Relaxed crystal structures

LiCdBS3 (Cc), relaxed in r2SCAN+rVV10:
{"group": "Cc", "cell": {"a": 6.317, "b": 10.615, "c": 7.605, "beta": 119.22}, "sites": [["B", "4a", 0.003, 0.0503, 0.01], ["Cd", "4a", 0.0162, 0.3895, 0.054], ["Li", "4a", 0.1823, 0.7173, 0.2331], ["S", "4a", 0.6898, 0.0769, -0.0454], ["S", "4a", 0.2097, 0.1807, 0.0563], ["S", "4a", 0.0882, 0.8916, -0.0108]]}

LiCdBSe3 (Cc), relaxed in r2SCAN+rVV10:
{"group": "Cc", "cell": {"a": 6.63, "b": 11.173, "c": 7.969, "beta": 118.3}, "sites": [["B", "4a", 0.003, 0.0504, 0.01], ["Cd", "4a", 0.0201, 0.3893, 0.0599], ["Li", "4a", 0.1818, 0.7155, 0.2365], ["Se", "4a", 0.683, 0.0769, -0.0461], ["Se", "4a", 0.2125, 0.1838, 0.0555], ["Se", "4a", 0.0913, 0.8888, -0.0131]]}

CuCdBS3 (Cc), relaxed in r2SCAN+rVV10:
{"group": "Cc", "cell": {"a": 6.198, "b": 10.902, "c": 6.825, "beta": 106.77}, "sites": [["B", "4a", 0.002, 0.0829, 0.005], ["Cd", "4a", 0.0238, 0.4124, 0.1087], ["Cu", "4a", 0.039, 0.7594, 0.1262], ["S", "4a", 0.7019, 0.1009, -0.0032], ["S", "4a", 0.1589, 0.2205, -0.0258], ["S", "4a", 0.1073, 0.9333, -0.0303]]}

AgCdBS3 (Cc), relaxed in r2SCAN+rVV10:
{"group": "Cc", "cell": {"a": 6.338, "b": 10.737, "c": 7.695, "beta": 117.15}, "sites": [["B", "4a", 0.002, 0.0555, 0.007], ["Cd", "4a", 0.0256, 0.3953, 0.0617], ["Ag", "4a", 0.2043, 0.7282, 0.249], ["S", "4a", 0.6917, 0.08, -0.0465], ["S", "4a", 0.2081, 0.1846, 0.065], ["S", "4a", 0.0927, 0.901, -0.0217]]}

CuCdBS3 (Cc), relaxed in r2SCAN+rVV10:
{"group": "Cc", "cell": {"a": 6.083, "b": 10.379, "c": 7.383, "beta": 116.16}, "sites": [["B", "4a", 0, 0.0521, 0], ["Cu", "4a", 0.04, 0.3918, 0.1043], ["Cd", "4a", 0.176, 0.7088, 0.2255], ["S", "4a", 0.6766, 0.0533, -0.0546], ["S", "4a", 0.1819, 0.2, 0.0523], ["S", "4a", 0.1269, 0.9009, -0.0306]]}

NaCdBSe3 (Cc), relaxed in r2SCAN+rVV10:
{"group": "Cc", "cell": {"a": 6.667, "b": 11.396, "c": 8.34, "beta": 116.75}, "sites": [["B", "4a", 0.003, 0.0637, 0.01], ["Cd", "4a", 0.0272, 0.4029, 0.0633], ["Na", "4a", 0.2089, 0.7252, 0.2474], ["Se", "4a", 0.6784, 0.0816, -0.0583], ["Se", "4a", 0.2108, 0.1949, 0.0791], ["Se", "4a", 0.101, 0.9085, -0.0161]]}

KCdBSe3 (Cc), relaxed in r2SCAN+rVV10:
{"group": "Cc", "cell": {"a": 6.748, "b": 11.527, "c": 8.843, "beta": 115.56}, "sites": [["B", "4a", 0.003, 0.0794, 0.01], ["Cd", "4a", 0.0368, 0.4202, 0.0821], ["K", "4a", 0.2313, 0.7488, 0.26], ["Se", "4a", 0.6778, 0.083, -0.0633], ["Se", "4a", 0.2003, 0.2082, 0.1119], ["Se", "4a", 0.1096, 0.9365, -0.0413]]}

NaCdBS3 (Cc), relaxed in r2SCAN+rVV10:
{"group": "Cc", "cell": {"a": 6.328, "b": 10.867, "c": 8, "beta": 117.84}, "sites": [["B", "4a", 0.003, 0.0667, 0.01], ["Cd", "4a", 0.0269, 0.4051, 0.0583], ["Na", "4a", 0.2209, 0.7323, 0.2506], ["S", "4a", 0.6832, 0.0847, -0.0568], ["S", "4a", 0.2095, 0.1945, 0.0807], ["S", "4a", 0.0979, 0.9151, -0.0155]]}

NaCdBS3 (Cc), relaxed in r2SCAN:
{"group": "Cc", "cell": {"a": 6.375, "b": 10.892, "c": 8.096, "beta": 117.53}, "sites": [["B", "4a", 0.003, 0.0647, 0.01], ["Cd", "4a", 0.0271, 0.4041, 0.0626], ["Na", "4a", 0.2158, 0.7278, 0.2495], ["S", "4a", 0.6856, 0.0812, -0.0561], ["S", "4a", 0.2042, 0.1936, 0.0758], ["S", "4a", 0.1011, 0.9135, -0.0116]]}

NaAgCd2B2S6 (P1), relaxed in r2SCAN+rVV10:
{"group": "P1", "cell": {"a": 6.304, "b": 6.21, "c": 7.912, "alpha": 105.88, "beta": 102.56, "gamma": 118.9}, "sites": [["B", "1a", 0.9415, 0.0635, 0.0085], ["B", "1a", 0.0586, 0.9404, 0.5162], ["Cd", "1a", 0.6134, 0.4096, 0.0348], ["Cd", "1a", 0.4331, 0.6309, 0.5705], ["Na", "1a", 0.4906, 0.9632, 0.2592], ["Ag", "1a", 0.9394, 0.4752, 0.7567], ["S", "1a", 0.6073, 0.775, 0.9523], ["S", "1a", 0.7602, 0.5989, 0.443], ["S", "1a", 0.0224, 0.4054, 0.0756], ["S", "1a", 0.3927, 0.0223, 0.5861], ["S", "1a", 0.1795, -0.0068, 0.9777], ["S", "1a", 0.008, 0.1962, 0.4944]]}
